Relaxed structures from a DFT study of Ga on Si's site next to interstitial H in Si (Fd-3m)

They can include metastable forms, forms that only their symmetry keeps from distorting, and reference structures, such as a clean host or a free molecule. Many lattices were held, and may come from another functional. Learned potentials proposed many of the starting structures, and made any amorphous part.

A supercell with the defect (1 Ga, 1 H and 215 Si atoms), relaxed in r2SCAN:
217
Lattice="16.3327 0 0 0 0 16.3327 0 -16.3327 0" pbc="T T T"
Si 0.68 -15.652 0.68
Si 6.128 -15.652 0.686
Si 11.566 -15.651 0.683
Si 3.403 -12.932 0.681
Si 8.847 -12.929 0.681
Si 14.289 -12.928 0.683
Si 0.682 -10.203 0.686
Si 6.125 -10.209 0.68
Si 11.568 -10.208 0.68
Si 3.404 -7.486 0.679
Si 8.847 -7.487 0.68
Si 14.29 -7.489 0.682
Si 0.681 -4.765 0.68
Si 6.126 -4.766 0.679
Si 11.568 -4.765 0.681
Si 3.404 -2.042 0.68
Si 8.835 -2.044 0.692
Si 14.29 -2.042 0.68
Si 4.764 -14.291 2.042
Si 10.207 -14.289 2.042
Si 15.652 -14.29 2.041
Si 2.043 -11.57 2.04
Si 7.486 -11.569 2.041
Si 12.928 -11.568 2.042
Si 4.765 -8.848 2.04
Si 10.208 -8.847 2.041
Si 15.651 -8.849 2.037
Si 2.043 -6.126 2.038
Si 7.487 -6.125 2.04
Si 12.928 -6.126 2.04
Si 4.766 -3.404 2.038
Si 10.208 -3.404 2.041
Si 15.652 -3.404 2.039
Si 2.043 -0.68 2.039
Si 7.482 -0.68 2.045
Si 12.929 -0.68 2.041
Si 3.402 -15.653 3.402
Si 8.842 -15.652 3.4
Si 14.289 -15.651 3.4
Si 0.679 -12.929 3.402
Si 6.125 -12.931 3.403
Si 11.567 -12.929 3.403
Si 3.405 -10.212 3.401
Si 8.847 -10.209 3.402
Si 14.289 -10.203 3.398
Si 0.684 -7.501 3.389
Si 6.126 -7.488 3.401
Si 11.568 -7.486 3.402
Si 3.407 -4.767 3.398
Si 8.849 -4.765 3.402
Si 14.29 -4.766 3.399
Si 0.681 -2.043 3.399
Si 6.128 -2.045 3.4
Si 11.568 -2.042 3.401
Si 15.65 -6.153 4.736
Si 2.041 -14.29 4.763
Si 7.485 -14.291 4.763
Si 12.929 -14.29 4.762
Si 4.764 -11.571 4.763
Si 10.207 -11.569 4.764
Si 15.651 -11.558 4.752
Si 2.044 -8.852 4.76
Si 7.487 -8.848 4.763
Si 12.928 -8.847 4.763
Si 4.766 -6.127 4.761
Si 10.209 -6.125 4.763
Si 2.045 -3.406 4.754
Si 7.489 -3.404 4.761
Si 12.93 -3.404 4.762
Si 4.775 -0.679 4.752
Si 10.199 -0.68 4.754
Si 15.652 -0.682 4.757
Si 6.125 -15.653 6.126
Si 11.557 -15.656 6.11
Si 0.666 -15.645 6.119
Si 3.401 -12.931 6.126
Si 8.846 -12.932 6.124
Si 14.29 -12.913 6.108
Si 0.681 -10.209 6.123
Si 6.126 -10.212 6.123
Si 11.567 -10.207 6.124
Si 3.409 -7.496 6.119
Si 8.848 -7.486 6.123
Si 14.29 -7.489 6.124
Si 0.691 -4.812 6.079
Si 6.129 -4.767 6.12
Si 11.569 -4.763 6.126
Si 3.422 -2.046 6.105
Si 8.847 -2.042 6.124
Si 14.291 -2.038 6.12
Si 15.645 -3.474 7.416
Si 2.078 -0.655 7.449
Si 4.764 -14.29 7.486
Si 10.207 -14.291 7.484
Si 15.644 -14.264 7.47
Si 2.041 -11.569 7.486
Si 7.487 -11.57 7.485
Si 12.927 -11.566 7.484
Si 4.768 -8.852 7.484
Si 10.208 -8.846 7.485
Si 15.652 -8.849 7.484
Si 2.049 -6.141 7.478
Si 7.489 -6.126 7.484
Si 12.93 -6.125 7.487
Si 4.773 -3.406 7.483
Si 10.209 -3.401 7.486
Si 7.488 -0.68 7.485
Si 12.912 -0.678 7.47
Si 0.874 -2.256 8.652
Si 8.847 -15.652 8.847
Si 14.218 -15.578 8.783
Si 0.678 -12.927 8.849
Si 6.126 -12.929 8.848
Si 11.54 -12.902 8.847
Si 3.405 -10.209 8.847
Si 8.841 -10.203 8.846
Si 14.289 -10.208 8.847
Si 0.682 -7.491 8.845
Si 6.138 -7.5 8.843
Si 11.568 -7.487 8.848
Si 3.447 -4.81 8.837
Si 8.848 -4.765 8.847
Si 6.129 -2.043 8.846
Si 11.568 -2.04 8.849
Si 3.408 -15.645 8.861
Si 14.291 -4.767 8.854
H 16.244 -1.594 9.601
Si 2.058 -14.264 10.216
Si 7.487 -14.29 10.208
Si 12.895 -14.255 10.197
Si 4.775 -11.558 10.209
Si 10.191 -11.552 10.21
Si 15.65 -11.567 10.21
Si 2.043 -8.849 10.208
Si 7.49 -8.849 10.209
Si 12.929 -8.847 10.208
Si 4.79 -6.152 10.21
Si 10.202 -6.131 10.209
Si 15.654 -6.131 10.206
Si 2.11 -3.472 10.216
Si 7.489 -3.404 10.208
Si 12.916 -3.409 10.214
Si 4.771 -0.682 10.208
Si 10.208 -0.679 10.209
Ga 15.381 -0.391 10.479
Si 6.127 -15.651 11.571
Si 11.568 -15.65 11.571
Si 0.745 -15.579 11.641
Si 3.419 -12.913 11.57
Si 8.844 -12.928 11.571
Si 14.29 -12.931 11.57
Si 0.68 -10.208 11.571
Si 6.129 -10.203 11.571
Si 11.567 -10.207 11.571
Si 3.403 -7.489 11.57
Si 8.845 -7.489 11.57
Si 14.29 -7.488 11.571
Si 0.673 -4.767 11.569
Si 6.128 -4.766 11.57
Si 11.559 -4.775 11.566
Si 14.213 -2.084 11.647
Si 3.408 -2.038 11.569
Si 8.847 -2.042 11.57
Si 4.766 -14.29 12.931
Si 10.206 -14.29 12.93
Si 2.043 -11.566 12.933
Si 7.485 -11.568 12.932
Si 12.931 -11.569 12.929
Si 4.765 -8.847 12.932
Si 10.208 -8.846 12.931
Si 15.652 -8.847 12.931
Si 2.041 -6.125 12.93
Si 7.487 -6.126 12.932
Si 12.93 -6.124 12.93
Si 4.766 -3.404 12.93
Si 10.207 -3.403 12.931
Si 15.645 -3.41 12.944
Si 2.058 -0.678 12.949
Si 7.487 -0.68 12.931
Si 15.663 -14.256 12.965
Si 12.886 -0.687 12.974
Si 3.418 -15.656 14.304
Si 8.844 -15.651 14.294
Si 14.29 -15.65 14.292
Si 0.68 -12.903 14.319
Si 6.124 -12.929 14.293
Si 11.569 -12.93 14.291
Si 3.403 -10.207 14.293
Si 8.847 -10.208 14.292
Si 14.289 -10.207 14.293
Si 0.68 -7.487 14.293
Si 6.125 -7.486 14.292
Si 11.569 -7.485 14.291
Si 3.402 -4.763 14.291
Si 8.847 -4.765 14.291
Si 14.294 -4.775 14.301
Si 0.679 -2.04 14.292
Si 6.126 -2.042 14.292
Si 11.535 -2.041 14.325
Si 2.044 -14.291 15.653
Si 7.485 -14.289 15.653
Si 12.93 -14.29 15.654
Si 4.763 -11.569 15.653
Si 10.208 -11.569 15.652
Si 15.65 -11.553 15.668
Si 2.043 -8.846 15.652
Si 7.486 -8.847 15.652
Si 12.929 -8.846 15.652
Si 4.764 -6.125 15.651
Si 10.208 -6.124 15.652
Si 15.651 -6.131 15.658
Si 2.041 -3.401 15.651
Si 7.486 -3.404 15.652
Si 12.929 -3.403 15.653
Si 4.774 -0.68 15.661
Si 10.186 -0.678 15.674
Si 15.651 -0.679 15.653
